Relaxed surfaces of SrCuSn2 (Cmcm)

Miller indices refer to the conventional cell with roughly a = 4.6 Å, b = 19.6 Å, c = 4.5 Å. A slab's termination, or an adsorbate's site, needn't be the most stable one. Unless it was free, the lattice is the bulk crystal's, which may come from another functional.

A (131) slab (8 Cu, 16 Sn and 8 Sr atoms), relaxed in r2SCAN+rVV10:
32
Lattice="6.438 0 0 1.5524 10.8103 0 0 0 25.6306" pbc="T T F"
Sn 7.621 9.497 8.198
Cu 5.729 5.079 8.302
Sr 2.461 6.286 8.356
Sn 0.956 3.083 8.548
Sn 4.076 3.098 8.534
Sr 2.632 0.01 8.625
Sn 5.65 7.586 8.648
Cu 5.752 1.048 9.257
Cu 2.519 3.8 10.698
Sn 3.939 8.348 10.87
Sn 4.144 1.804 11.347
Sr 5.719 4.996 11.294
Sn 0.876 1.821 11.368
Sr 7.198 9.45 11.584
Sn 2.556 6.082 11.812
Cu 4.059 10.635 12.119
Cu 5.713 2.36 13.512
Sn 7.215 6.913 13.819
Sr 2.574 3.545 14.046
Sn 0.905 0.364 14.262
Sn 4.075 0.381 14.283
Sr 4.052 7.999 14.336
Sn 5.833 4.647 14.761
Cu 7.252 9.195 14.932
Cu 2.467 1.137 16.374
Sr 5.587 2.174 17.006
Sn 4.121 5.409 16.983
Sn 2.377 9.913 17.082
Sn 5.695 9.897 17.096
Sr 7.311 6.709 17.275
Cu 4.042 7.916 17.329
Sn 2.15 3.498 17.433

A (100) slab (10 Cu, 20 Sn and 10 Sr atoms), relaxed in r2SCAN+rVV10:
40
Lattice="4.5254 0 0 0 19.3445 0 0 0 24.5584" pbc="T T F"
Sn 1.131 8.835 7.463
Sn 3.394 10.509 7.463
Sn 3.394 4.988 7.632
Sn 1.131 14.357 7.632
Sr 1.131 2.436 7.803
Sr 3.394 16.909 7.803
Cu 1.131 6.314 7.884
Cu 3.394 13.031 7.884
Sn 3.394 0.862 9.824
Sn 1.131 18.483 9.824
Sr 3.394 7.667 9.922
Sr 1.131 11.678 9.922
Cu 3.394 3.444 9.97
Sn 1.131 4.872 10.04
Sn 3.394 14.472 10.04
Cu 1.131 15.901 9.97
Sr 1.131 2.038 12.279
Sn 3.394 4.855 12.279
Cu 1.131 6.309 12.279
Sn 1.131 8.845 12.279
Sn 3.394 10.499 12.279
Cu 3.394 13.036 12.279
Sn 1.131 14.49 12.279
Sr 3.394 17.306 12.279
Sn 1.131 4.872 14.518
Sn 3.394 14.472 14.518
Cu 3.394 3.444 14.588
Sr 3.394 7.667 14.637
Sr 1.131 11.678 14.637
Cu 1.131 15.901 14.588
Sn 3.394 0.862 14.734
Sn 1.131 18.483 14.734
Cu 1.131 6.314 16.675
Cu 3.394 13.031 16.675
Sr 1.131 2.436 16.755
Sr 3.394 16.909 16.755
Sn 3.394 4.988 16.927
Sn 1.131 14.357 16.927
Sn 1.131 8.835 17.095
Sn 3.394 10.509 17.095

A (111) slab (8 Cu, 16 Sn and 8 Sr atoms), relaxed in r2SCAN+rVV10:
32
Lattice="6.438 0 0 -1.6285 9.8052 0 0 0 27.6268" pbc="T T F"
Sn -0.652 8.561 8.008
Sr 2.473 7.211 8.084
Cu -0.806 6.053 8.328
Sn 3.966 4.23 9.135
Sn 0.923 4.254 9.142
Sn 5.731 0.062 9.812
Sr 2.461 1.263 10.062
Cu 5.679 2.571 10.382
Cu 2.486 5.552 11.025
Sr -0.739 6.833 11.223
Sn 2.517 8.071 11.371
Sn 0.859 3.84 12.203
Sn 4.114 3.821 12.202
Sn 0.824 9.457 13.104
Sr 5.694 0.855 13.297
Cu 2.485 2.191 13.525
Cu -0.704 4.972 14.102
Sr 2.524 6.309 14.33
Sn -0.671 7.512 14.523
Sn 0.921 3.324 15.424
Sn 4.105 3.342 15.425
Sn 4.074 8.898 16.255
Sr 2.52 0.331 16.404
Cu 5.733 1.611 16.602
Cu 2.54 4.592 17.245
Sr -0.68 5.901 17.565
Sn 2.488 7.101 17.815
Sn 0.858 2.91 18.485
Sn 4.253 2.934 18.492
Cu 2.586 1.111 19.299
Sr 4.117 9.758 19.542
Sn 0.804 8.408 19.618
